Relaxed structures: Pnma LaYO3(110) on Pmc21 AlInN2(100) [wurtzite (11-20)]

1 cell of LaYO3(110) on 2 of AlInN2(100), with [001] along [010]; the film is strained by +2.9% and −1.8% in the plane and −0.1% along its normal. The learned potential PET-MAD placed the film on the substrate, for up to three pairs of terminations. DFT then relaxed up to 6 Å on each side of the interface, with the rest of the substrate held and the rest of the film rigid, and the same atoms of each slab alone.

The interface (24 Al, 24 In, 16 La, 48 N, 48 O and 16 Y atoms), relaxed in r2SCAN+rVV10:
176
Lattice="0 5.7621 0 -10.7364 0 0 0 0 53.76" pbc="T T F"
In -7.981 0.914 7.496
In -2.613 0.914 7.496
N -5.925 1.071 7.454
N -0.557 1.071 7.454
N -8.611 4.695 7.456
N -3.243 4.695 7.456
In -10.666 4.851 7.493
In -5.298 4.851 7.493
Al -5.379 1.951 9.015
Al -0.011 1.951 9.015
N -8.867 2.113 8.999
N -3.499 2.113 8.999
N -6.182 3.653 8.999
N -0.814 3.653 8.999
Al -8.063 3.813 9.015
Al -2.695 3.813 9.015
In -8.062 1.01 10.678
In -2.693 1.01 10.678
N -5.878 1.095 10.682
N -0.51 1.095 10.682
N -8.561 4.669 10.683
N -3.193 4.669 10.683
In -5.377 4.753 10.679
In -0.009 4.753 10.679
Al -10.725 1.957 12.314
Al -5.357 1.957 12.314
N -8.849 2.109 12.314
N -3.481 2.109 12.314
N -6.165 3.653 12.314
N -0.796 3.653 12.314
Al -8.041 3.805 12.314
Al -2.673 3.805 12.314
In -8.048 1.014 13.959
In -2.68 1.014 13.959
N -5.867 1.093 13.959
N -0.499 1.093 13.959
In -10.732 4.748 13.959
N -8.551 4.669 13.959
In -5.364 4.748 13.959
N -3.183 4.669 13.959
Al -10.725 1.957 15.602
Al -5.357 1.957 15.602
N -8.849 2.109 15.602
N -3.481 2.109 15.602
N -6.165 3.653 15.602
N -0.796 3.653 15.602
Al -8.041 3.805 15.602
Al -2.673 3.805 15.602
In -8.048 1.014 17.247
In -2.68 1.014 17.247
N -5.867 1.093 17.247
N -0.499 1.093 17.247
In -10.732 4.748 17.247
N -8.551 4.669 17.247
In -5.364 4.748 17.247
N -3.183 4.669 17.247
Al -10.725 1.957 18.89
Al -5.357 1.957 18.89
N -8.849 2.109 18.89
N -3.481 2.109 18.89
N -6.165 3.653 18.89
N -0.796 3.653 18.89
Al -8.041 3.805 18.89
Al -2.673 3.805 18.89
In -8.048 1.014 20.535
In -2.68 1.014 20.535
N -5.867 1.093 20.535
N -0.499 1.093 20.535
In -10.732 4.748 20.535
N -8.551 4.669 20.535
In -5.364 4.748 20.535
N -3.183 4.669 20.535
N -3.483 2.126 22.148
Al -8.029 3.792 22.131
Al -10.709 1.944 22.193
Al -5.366 1.963 22.154
N -8.825 2.087 22.218
N -0.789 3.646 22.204
N -6.148 3.683 22.231
Al -2.675 3.819 22.151
N -5.933 1.05 23.723
N -8.635 4.655 23.749
N -3.181 4.757 23.741
In -2.625 1.064 23.78
N -0.444 1.058 23.842
In -8.095 0.952 23.899
In -0.075 4.687 23.946
In -5.363 4.751 23.98
Al -8.002 3.585 25.071
Al -5.363 1.98 25.252
N -3.549 2.252 25.252
Al -2.677 3.859 25.309
Al -10.713 1.873 25.545
N -0.838 3.548 25.59
N -6.283 3.582 25.571
N -8.833 2.07 25.654
O -5.578 1.037 26.74
O -3.081 4.722 26.833
O -0.531 0.871 26.953
La -3.063 1.287 27.287
Y -7.308 1.963 27.547
Y -0.896 4.455 27.741
O -2.09 2.846 28.733
O -9.801 3.688 28.702
La -4.646 4.447 28.805
O -8.128 0.78 29.14
O -6.665 3.378 29.104
La -10.435 1.549 29.335
O -4.589 0.87 29.377
O -1.649 5.758 29.547
Y -8.301 4.562 30.146
Y -2.874 1.712 30.515
O -4.2 3.418 30.87
La -6.386 1.778 31.127
O -0.867 2.385 31.327
O -9.903 5.635 31.363
O -8.481 2.834 31.61
O -6.655 5.275 31.7
La -1.26 4.667 31.755
O -3.339 0.432 32.199
Y -10.032 1.621 32.743
Y -4.664 4.502 32.745
O -5.906 2.738 33.354
O -2.67 3.762 33.681
La -8.087 4.381 33.712
O -0.902 0.522 33.893
O -10.242 3.415 34.054
La -3.068 1.504 34.24
O -8.47 0.876 34.273
O -5.233 5.633 34.597
Y -6.481 1.619 35.21
Y -1.113 4.503 35.212
O -7.731 3.37 35.826
O -4.492 2.362 36.149
La -9.892 1.739 36.182
O -2.722 5.589 36.37
O -1.327 2.716 36.524
La -4.88 4.62 36.711
O -10.292 5.242 36.743
O -7.058 0.502 37.066
Y -2.933 1.621 37.679
Y -8.301 4.502 37.681
O -9.543 2.738 38.29
O -6.307 3.762 38.617
La -0.988 4.381 38.648
O -4.539 0.522 38.829
O -3.142 3.415 38.99
O -1.371 0.876 39.209
La -6.705 1.504 39.176
O -8.87 5.633 39.533
Y -10.118 1.619 40.146
Y -4.75 4.503 40.148
O -0.631 3.37 40.762
La -2.837 1.729 41.083
O -8.106 2.372 41.082
O -6.331 5.688 41.27
O -4.958 2.717 41.455
La -8.429 4.631 41.6
O -3.149 5.221 41.65
O -10.654 0.471 41.997
Y -1.163 4.503 42.543
Y -6.541 1.675 42.736
O -2.358 2.701 43.161
O -9.889 3.701 43.583
La -4.538 4.48 43.62
O -8.219 0.484 43.732
O -6.757 3.622 43.802
O -4.863 0.927 44.057
La -10.434 1.405 44.188
O -1.744 5.705 44.408
Y -8.42 4.537 44.925
Y -3.036 1.785 44.951
O -3.578 3.784 45.642
O -1.073 2.381 45.927
O -10.038 5.436 46.027
La -1.369 4.511 46.347

The strained slab of Pnma LaYO3(110) alone (16 La, 48 O and 16 Y atoms), relaxed in r2SCAN+rVV10:
80
Lattice="0 5.7621 0 -10.7364 0 0 0 0 33.6" pbc="T T F"
La -2.682 1.618 6.963
O -4.758 2.578 7.218
O -2.942 5.226 7.289
O -0.449 0.906 7.602
Y -6.355 1.665 8.316
Y -0.987 4.666 8.289
O -2.273 2.84 8.868
La -4.322 4.288 9.07
O -9.893 3.818 9.174
O -8.004 0.758 9.457
O -6.546 3.373 9.507
O -4.847 0.844 9.622
La -10.235 1.607 9.646
O -1.694 5.596 10.065
Y -8.222 4.563 10.499
Y -2.875 1.621 10.718
O -4.094 3.363 11.254
La -6.35 1.755 11.639
O -0.89 2.343 11.602
O -9.802 5.614 11.784
O -8.461 2.81 11.945
O -6.655 5.258 12.141
La -1.196 4.614 12.165
O -3.425 0.499 12.508
Y -10.022 1.634 13.092
Y -4.654 4.515 13.094
O -5.895 2.751 13.703
O -2.659 3.776 14.03
La -8.077 4.394 14.062
O -0.891 0.535 14.242
O -10.231 3.428 14.403
O -8.46 0.89 14.622
La -3.058 1.517 14.589
O -5.223 5.646 14.946
Y -6.47 1.633 15.559
Y -1.103 4.516 15.561
O -7.721 3.383 16.175
La -9.882 1.753 16.531
O -4.481 2.376 16.498
O -2.712 5.602 16.72
O -1.317 2.729 16.873
La -4.87 4.633 17.06
O -10.282 5.255 17.092
O -7.047 0.515 17.415
Y -2.922 1.634 18.028
Y -8.291 4.515 18.03
O -9.532 2.751 18.639
O -6.296 3.776 18.966
La -0.977 4.394 18.998
O -4.528 0.535 19.178
O -3.132 3.428 19.339
La -6.695 1.517 19.526
O -1.361 0.89 19.558
O -8.86 5.646 19.882
Y -10.107 1.633 20.496
Y -4.74 4.516 20.497
O -0.621 3.383 21.111
La -2.827 1.743 21.432
O -8.096 2.385 21.431
O -6.32 5.701 21.619
O -4.948 2.73 21.804
La -8.419 4.644 21.95
O -3.139 5.234 21.999
O -10.644 0.484 22.346
Y -1.153 4.516 22.892
Y -6.53 1.688 23.085
O -2.348 2.715 23.51
O -9.879 3.715 23.932
La -4.528 4.493 23.969
O -8.208 0.497 24.081
O -6.747 3.635 24.151
O -4.853 0.941 24.406
La -10.424 1.418 24.537
O -1.734 5.718 24.757
Y -3.025 1.798 25.3
Y -8.41 4.55 25.274
O -3.568 3.798 25.991
O -1.062 2.395 26.276
O -10.028 5.449 26.376
La -1.359 4.524 26.696

The interface (24 Al, 24 In, 16 La, 48 N, 48 O and 16 Y atoms), relaxed in r2SCAN+rVV10:
176
Lattice="0 5.7621 0 -10.7364 0 0 0 0 53.76" pbc="T T F"
N -8.913 2.096 7.257
N -3.545 2.096 7.257
N -6.229 3.668 7.256
N -0.86 3.668 7.256
Al -10.662 2.176 7.571
Al -5.294 2.176 7.571
Al -7.977 3.588 7.571
Al -2.609 3.588 7.571
In -8.078 0.976 8.841
In -2.71 0.976 8.841
In -5.394 4.79 8.842
In -0.026 4.79 8.842
N -5.904 1.093 8.963
N -0.536 1.093 8.963
N -8.587 4.671 8.964
N -3.219 4.671 8.964
Al -10.721 1.969 10.6
Al -5.353 1.969 10.6
N -8.835 2.084 10.552
N -3.467 2.084 10.552
N -6.149 3.679 10.551
N -0.781 3.679 10.551
Al -8.036 3.794 10.6
Al -2.668 3.794 10.6
In -8.048 1.014 12.213
In -2.68 1.014 12.213
N -5.867 1.093 12.213
N -0.499 1.093 12.213
In -10.732 4.748 12.213
N -8.551 4.669 12.213
In -5.364 4.748 12.213
N -3.183 4.669 12.213
Al -10.725 1.957 13.857
Al -5.357 1.957 13.857
N -8.849 2.109 13.857
N -3.481 2.109 13.857
N -6.165 3.653 13.857
N -0.796 3.653 13.857
Al -8.041 3.805 13.857
Al -2.673 3.805 13.857
In -8.048 1.014 15.501
In -2.68 1.014 15.501
N -5.867 1.093 15.501
N -0.499 1.093 15.501
In -10.732 4.748 15.501
N -8.551 4.669 15.501
In -5.364 4.748 15.501
N -3.183 4.669 15.501
Al -10.725 1.957 17.145
Al -5.357 1.957 17.145
N -8.849 2.109 17.145
N -3.481 2.109 17.145
N -6.165 3.653 17.145
N -0.796 3.653 17.145
Al -8.041 3.805 17.145
Al -2.673 3.805 17.145
In -8.048 1.014 18.789
In -2.68 1.014 18.789
N -5.867 1.093 18.789
N -0.499 1.093 18.789
In -10.732 4.748 18.789
N -8.551 4.669 18.789
In -5.364 4.748 18.789
N -3.183 4.669 18.789
Al -10.725 1.957 20.433
Al -5.357 1.957 20.433
N -8.849 2.109 20.433
N -3.481 2.109 20.433
N -6.165 3.653 20.433
N -0.796 3.653 20.433
Al -8.041 3.805 20.433
Al -2.673 3.805 20.433
N -5.889 1.109 22.047
N -3.18 4.671 22.028
In -8.066 1.021 22.077
In -2.674 1.003 22.055
N -0.492 1.059 22.081
N -8.567 4.672 22.095
In -0.014 4.696 22.143
In -5.366 4.773 22.061
Al -5.397 2 23.702
N -3.507 2.117 23.691
N -6.19 3.692 23.703
Al -2.673 3.797 23.661
Al -0.022 1.849 23.792
N -8.896 2.144 23.755
N -0.799 3.566 23.813
Al -8.052 3.834 23.766
N -3.25 4.717 25.142
In -8.037 0.969 25.238
In -2.641 0.957 25.216
N -5.978 1.156 25.245
In -5.376 4.9 25.243
N -0.483 0.89 25.403
In -10.663 4.546 25.529
N -8.493 4.659 25.471
O -3.005 1.585 27.195
O -0.483 3.479 27.297
O -5.455 4.587 27.295
La -3.096 3.896 27.386
Y -7.542 4.697 27.804
Y -0.818 1.277 27.856
O -9.593 0.351 28.636
O -2.051 5.355 28.908
La -4.569 1.007 28.994
O -8.139 3.299 29.287
O -6.707 0.153 29.404
O -4.493 3.202 29.515
La -10.466 4.088 29.565
O -1.505 2.436 29.765
Y -8.296 1.337 30.355
Y -2.868 4.112 30.666
O -4.218 0.024 31.107
La -6.397 4.277 31.317
O -0.893 4.865 31.538
O -9.895 2.347 31.58
O -8.514 5.322 31.782
O -6.683 2.011 31.92
La -1.26 1.372 31.982
O -3.322 2.879 32.385
Y -4.678 1.217 32.941
Y -10.046 4.098 32.94
O -5.92 5.215 33.551
O -2.683 0.477 33.878
La -8.101 1.096 33.909
O -0.915 2.998 34.09
O -10.255 0.13 34.251
La -3.082 3.981 34.437
O -8.484 3.353 34.47
O -5.247 2.348 34.794
Y -1.127 1.218 35.409
Y -6.494 4.096 35.407
O -7.745 0.085 36.023
O -4.505 4.839 36.345
La -9.906 4.216 36.378
O -2.736 2.304 36.567
O -1.341 5.193 36.721
La -4.894 1.334 36.908
O -10.306 1.957 36.94
O -7.071 2.979 37.263
Y -8.315 1.217 37.878
Y -2.946 4.098 37.876
O -9.556 5.215 38.487
O -6.32 0.477 38.814
La -1.002 1.096 38.845
O -4.552 2.998 39.026
O -3.156 0.13 39.187
O -1.385 3.353 39.406
La -6.719 3.981 39.373
O -8.884 2.348 39.73
Y -4.764 1.218 40.345
Y -10.131 4.096 40.343
O -0.645 0.085 40.959
La -2.851 4.206 41.28
O -8.12 4.849 41.279
O -6.345 2.403 41.467
O -4.972 5.194 41.651
La -8.443 1.345 41.797
O -3.163 1.935 41.847
O -10.668 2.948 42.194
Y -1.177 1.218 42.74
Y -6.555 4.152 42.932
O -2.372 5.178 43.358
O -9.903 0.416 43.78
La -4.552 1.195 43.817
O -8.232 2.961 43.929
O -6.771 0.337 43.998
O -4.877 3.404 44.254
La -10.448 3.881 44.385
O -1.758 2.42 44.604
Y -8.434 1.251 45.122
Y -3.05 4.261 45.147
O -3.592 0.499 45.839
O -1.087 4.858 46.124
O -10.052 2.151 46.224
La -1.383 1.225 46.544
